Relaxed structures from a DFT study of these cases:
- tetrakis(dimethylamido)molybdenum adsorbed on a full inhibitor layer of acetylacetone (enol) (bound by Hacac → C5H7O2* + ½ H2; 3.3 per nm²) on bare Mo(110)
- the reaction Mo(NMe2)4 → C8H23MoN4* + H* (by C-H scission; Mo(NMe2)4 = tetrakis(dimethylamido)molybdenum) at a full inhibitor layer of acetylacetone (enol) (bound by Hacac → C5H7O2* + ½ H2; 3.3 per nm²) on bare Mo(110)
- the reaction [C5H7O2]* + Mo(NMe2)4 → NMe2* + [C5H7O2]Mo(NMe2)3* (Mo(NMe2)4 = tetrakis(dimethylamido)molybdenum) at a full inhibitor layer of acetylacetone (enol) (bound by Hacac → C5H7O2* + ½ H2; 3.3 per nm²) on bare Mo(110)
- the reaction Mo(NMe2)4 → Mo(NMe2)3* + NMe2* (Mo(NMe2)4 = tetrakis(dimethylamido)molybdenum) at a full inhibitor layer of acetylacetone (enol) (bound by Hacac → C5H7O2* + ½ H2; 3.3 per nm²) on bare Mo(110)
- tetrakis(dimethylamido)molybdenum adsorbed on a full inhibitor layer of acetylacetone (enol) (bound by Hacac → C5H7O2* + ½ H2; 3.3 per nm²), less one molecule per cell, on bare Mo(110)
- the reaction Mo(NMe2)4 → C8H23MoN4* + H* (by C-H scission; Mo(NMe2)4 = tetrakis(dimethylamido)molybdenum) at a full inhibitor layer of acetylacetone (enol) (bound by Hacac → C5H7O2* + ½ H2; 3.3 per nm²), less one molecule per cell, on bare Mo(110)
- the reaction Mo(NMe2)4 → Mo(NMe2)3* + NMe2* (Mo(NMe2)4 = tetrakis(dimethylamido)molybdenum) at a full inhibitor layer of acetylacetone (enol) (bound by Hacac → C5H7O2* + ½ H2; 3.3 per nm²), less one molecule per cell, on bare Mo(110)
- the reaction [C5H7O2]* + Mo(NMe2)4 → NMe2* + [C5H7O2]Mo(NMe2)3* (Mo(NMe2)4 = tetrakis(dimethylamido)molybdenum) at a full inhibitor layer of acetylacetone (enol) (bound by Hacac → C5H7O2* + ½ H2; 3.3 per nm²), less one molecule per cell, on bare Mo(110)

They can include metastable forms and reference structures, such as a clean host or a free molecule. Learned potentials proposed many of the starting structures, and made any amorphous part.

A slab (C20H28Mo88O8), relaxed in r2SCAN+rVV10 with the first 44 atoms held:
144
Lattice="12.9631 0 0 -6.1003 11.8623 0 0 0 25" pbc="T T F"
Mo 6.482 0 6
Mo 9.15 0.539 6
Mo 11.819 1.078 6
Mo 1.525 1.618 6
Mo 4.194 2.157 6
Mo 6.863 2.696 6
Mo 9.532 3.235 6
Mo -0.762 3.774 6
Mo 1.906 4.314 6
Mo 4.575 4.853 6
Mo 7.244 5.392 6
Mo -3.05 5.931 6
Mo -0.381 6.47 6
Mo 2.288 7.01 6
Mo 4.957 7.549 6
Mo 7.625 8.088 6
Mo -2.669 8.627 6
Mo 0 9.166 6
Mo 2.669 9.706 6
Mo 5.338 10.245 6
Mo -4.957 10.784 6
Mo -2.288 11.323 6
Mo 0 0 8.223
Mo 2.669 0.539 8.223
Mo 5.338 1.078 8.223
Mo 8.007 1.618 8.223
Mo 10.676 2.157 8.223
Mo 0.381 2.696 8.223
Mo 3.05 3.235 8.223
Mo 5.719 3.774 8.223
Mo 8.388 4.314 8.223
Mo -1.906 4.853 8.223
Mo 0.763 5.392 8.223
Mo 3.431 5.931 8.223
Mo 6.1 6.47 8.223
Mo 8.769 7.01 8.223
Mo -1.525 7.549 8.223
Mo 1.144 8.088 8.223
Mo 3.813 8.627 8.223
Mo 6.482 9.166 8.223
Mo -3.813 9.706 8.223
Mo -1.144 10.245 8.223
Mo 1.525 10.784 8.223
Mo 4.194 11.323 8.223
Mo 11.811 1.063 10.42
Mo 6.871 2.685 10.434
Mo 1.905 4.331 10.39
Mo 7.235 5.389 10.395
Mo -0.383 6.473 10.446
Mo 2.285 6.997 10.444
Mo 7.639 8.052 10.446
Mo -2.683 8.636 10.408
Mo 0.002 9.2 10.444
Mo 0.378 11.854 10.446
Mo 9.151 0.529 10.469
Mo 1.521 1.605 10.453
Mo 4.224 2.163 10.464
Mo 9.526 3.248 10.454
Mo -0.766 3.785 10.47
Mo 4.585 4.855 10.503
Mo 9.904 5.921 10.464
Mo 4.936 7.55 10.473
Mo 2.676 9.725 10.538
Mo 5.358 10.262 10.475
Mo -4.968 10.786 10.484
Mo -2.301 11.304 10.478
Mo 7.935 1.534 12.528
Mo 0.394 2.677 12.537
Mo 8.717 6.967 12.541
Mo -1.119 10.275 12.544
Mo 2.736 0.598 12.611
Mo 10.7 2.161 12.648
Mo 2.963 3.24 12.645
Mo 8.422 4.299 12.649
Mo 0.757 5.431 12.649
Mo 3.42 5.875 12.64
Mo -1.566 7.545 12.567
Mo 1.108 8.019 12.626
Mo 3.818 8.599 12.566
Mo 6.457 9.064 12.598
Mo -0.02 0.084 12.729
Mo 5.251 1.075 12.652
Mo 5.887 3.764 12.679
Mo -1.792 4.876 12.708
Mo 6.126 6.387 12.723
Mo -3.883 9.696 12.722
Mo 1.606 10.733 12.827
Mo 4.252 11.406 12.772
O 9.895 3.689 14.032
O -4.529 11.521 14.082
O 5.351 2.419 14.287
O 4.768 6.436 14.283
O 5.751 11.169 14.342
O -0.541 5.482 14.387
O 1.737 9.028 14.384
C 3.87 4.262 14.516
C 5.151 5.082 14.534
O 2.903 11.371 14.464
C 9.952 2.354 14.647
C 4.033 2.805 14.601
C -0.393 7.914 14.623
C -1.19 6.691 14.663
C 6.054 9.847 14.684
C 8.185 0.52 14.841
C 8.564 1.878 14.759
C 1.061 7.885 14.766
C 7.442 9.479 14.811
C -4.316 10.289 14.754
H -0.903 8.8 15.023
H 3.12 4.648 15.214
H 7.864 2.551 15.259
H 7.582 8.542 15.345
H 4.041 9.341 15.307
H -2.889 5.687 15.518
H 2.804 6.988 15.619
H 0.577 11.006 15.558
H 3.544 1.003 15.656
H -1.182 2.843 15.663
C -2.25 6.547 15.723
C 5.072 9.256 15.661
H -2.43 10.775 15.657
C 7.112 0.109 15.816
C 3.459 2.08 15.786
C 5.954 4.998 15.814
H 6.846 5.628 15.754
C 1.737 7.079 15.827
H -2.876 7.44 15.752
H 5.293 8.207 15.845
H 6.328 0.863 15.865
H 2.404 2.326 15.913
C 10.833 2.338 15.863
H 1.289 6.087 15.901
C -3.407 10.377 15.941
H 6.268 3.971 16.004
H 11.048 1.3 16.127
H -3.258 9.384 16.365
H 5.131 9.81 16.607
H 4.001 2.366 16.698
H 10.343 2.827 16.716
H 5.339 5.338 16.658
H -1.79 6.411 16.711
H -3.838 11.016 16.722
H 7.576 0.017 16.806
H 1.618 7.584 16.794

A slab (C28H52Mo89N4O8, net moment 2 μB), relaxed in r2SCAN+rVV10 with the first 44 atoms held:
181
Lattice="12.9631 0 0 -6.1003 11.8623 0 0 0 30" pbc="T T F"
Mo 6.482 0 6
Mo 9.15 0.539 6
Mo 11.819 1.078 6
Mo 1.525 1.618 6
Mo 4.194 2.157 6
Mo 6.863 2.696 6
Mo 9.532 3.235 6
Mo -0.762 3.774 6
Mo 1.906 4.314 6
Mo 4.575 4.853 6
Mo 7.244 5.392 6
Mo -3.05 5.931 6
Mo -0.381 6.47 6
Mo 2.288 7.01 6
Mo 4.957 7.549 6
Mo 7.625 8.088 6
Mo -2.669 8.627 6
Mo 0 9.166 6
Mo 2.669 9.706 6
Mo 5.338 10.245 6
Mo -4.957 10.784 6
Mo -2.288 11.323 6
Mo 0 0 8.223
Mo 2.669 0.539 8.223
Mo 5.338 1.078 8.223
Mo 8.007 1.618 8.223
Mo 10.676 2.157 8.223
Mo 0.381 2.696 8.223
Mo 3.05 3.235 8.223
Mo 5.719 3.774 8.223
Mo 8.388 4.314 8.223
Mo -1.906 4.853 8.223
Mo 0.763 5.392 8.223
Mo 3.431 5.931 8.223
Mo 6.1 6.47 8.223
Mo 8.769 7.01 8.223
Mo -1.525 7.549 8.223
Mo 1.144 8.088 8.223
Mo 3.813 8.627 8.223
Mo 6.482 9.166 8.223
Mo -3.813 9.706 8.223
Mo -1.144 10.245 8.223
Mo 1.525 10.784 8.223
Mo 4.194 11.323 8.223
Mo 6.474 0.012 10.404
Mo 6.886 2.696 10.427
Mo 1.881 4.317 10.436
Mo 2.246 6.995 10.448
Mo 7.631 8.064 10.43
Mo -2.678 8.627 10.412
Mo -0.024 9.197 10.411
Mo 2.68 9.713 10.447
Mo 5.346 10.25 10.446
Mo -2.316 11.312 10.45
Mo 9.167 0.551 10.469
Mo 11.808 1.073 10.466
Mo 1.523 1.613 10.452
Mo 4.222 2.166 10.451
Mo 9.556 3.256 10.463
Mo -0.791 3.754 10.508
Mo 4.566 4.839 10.508
Mo 7.228 5.374 10.464
Mo 9.912 5.916 10.474
Mo -0.405 6.471 10.489
Mo 4.938 7.53 10.474
Mo -4.976 10.783 10.494
Mo 8.754 7.06 12.49
Mo 3.731 8.588 12.502
Mo -1.133 10.257 12.522
Mo 2.79 0.602 12.625
Mo 5.306 1.021 12.61
Mo 8.096 1.578 12.565
Mo 0.431 2.663 12.559
Mo 3.04 3.192 12.648
Mo 1.038 8.185 12.565
Mo 6.426 9.006 12.626
Mo 5.875 3.73 12.713
Mo 8.383 4.33 12.733
Mo 0.802 5.32 12.681
Mo 3.331 5.905 12.661
Mo 6.008 6.472 12.663
Mo -1.458 7.484 12.69
Mo -3.791 9.673 12.718
Mo 1.522 10.802 12.663
Mo 4.255 11.322 12.662
Mo -6.019 11.843 12.66
Mo -1.86 4.841 12.777
Mo 10.657 2.062 12.878
O 2.507 7.628 14.019
O 5.823 10.673 14.01
O -4.476 11.434 14.09
O 5.697 2.186 14.26
O 4.74 5.985 14.275
O 2.869 10.811 14.266
C 1.606 6.517 14.435
C 0.216 7.175 14.404
H 8.87 7.182 14.48
C 8.206 0.079 14.586
C 3.961 3.718 14.566
C 5.137 4.668 14.629
H 7.118 6.657 14.626
C 8.947 1.347 14.672
C 4.367 2.321 14.66
N 8.526 5.054 14.704
C -1.078 6.494 14.703
O -1.05 5.092 14.815
C 6.203 9.554 14.752
C -4.244 10.254 14.818
H 0.031 2.185 14.89
C 8.154 6.405 14.921
C 10.376 1.331 14.984
O 10.934 2.587 14.981
H 0.302 8.097 15.001
C 7.576 9.426 15.026
H 8.328 2.14 15.093
H 1.686 2.714 15.27
H 3.156 3.983 15.258
H 4.178 9.031 15.275
H -1.979 8.284 15.378
H 0.506 10.807 15.499
H -2.274 10.616 15.62
C 0.789 2.238 15.681
H 7.783 8.602 15.695
C 5.188 8.945 15.675
C 1.163 11.651 15.73
H 12.016 0.179 15.787
H 4.549 0.542 15.822
H 9.22 3.443 15.814
C 2.001 6.096 15.824
C -1.797 7.283 15.773
H 5.393 7.882 15.804
H 6.654 0.663 15.946
H 1.042 1.2 15.934
C 4.093 1.523 15.902
C 8.946 4.476 15.942
H 3.069 5.904 15.892
C 10.967 0.386 15.988
C 5.724 4.655 16.023
H 8.215 6.694 15.982
C -3.281 10.378 15.961
H 4.318 11.313 16.014
H 3.037 1.397 16.1
H 1.438 5.201 16.101
H -2.75 6.862 16.065
H 6.24 3.714 16.214
H 6.409 5.478 16.199
H 9.795 5.058 16.368
H 1.758 6.899 16.53
H -3.246 9.437 16.509
H 1.751 11.399 16.623
Mo -1.464 3.809 16.71
H 8.177 4.536 16.721
H -1.178 7.379 16.67
H 5.209 9.429 16.659
H -3.614 11.153 16.663
H 4.542 2.046 16.758
N 0.274 2.951 16.822
H 4.91 4.749 16.756
H 10.917 0.859 16.971
H 8.892 1.957 17.076
H 2.144 3.329 17.726
C 1.175 2.857 17.949
N -1.233 5.327 18.019
H 0.861 5.494 18.042
C 9.241 2.12 18.091
N 10.498 2.84 18.144
H 1.378 1.803 18.191
H 0.011 7.008 18.369
H 9.687 5.319 18.536
C -0.015 5.916 18.521
H -2.521 6.928 18.524
H 9.332 1.13 18.562
H 8.455 2.661 18.642
H 0.754 3.338 18.829
C -2.356 5.862 18.757
C 10.977 2.819 19.515
H 0.076 5.756 19.61
H -1.171 3.525 19.656
H 11.337 1.815 19.787
H -2.186 5.802 19.843
H 10.174 3.074 20.22
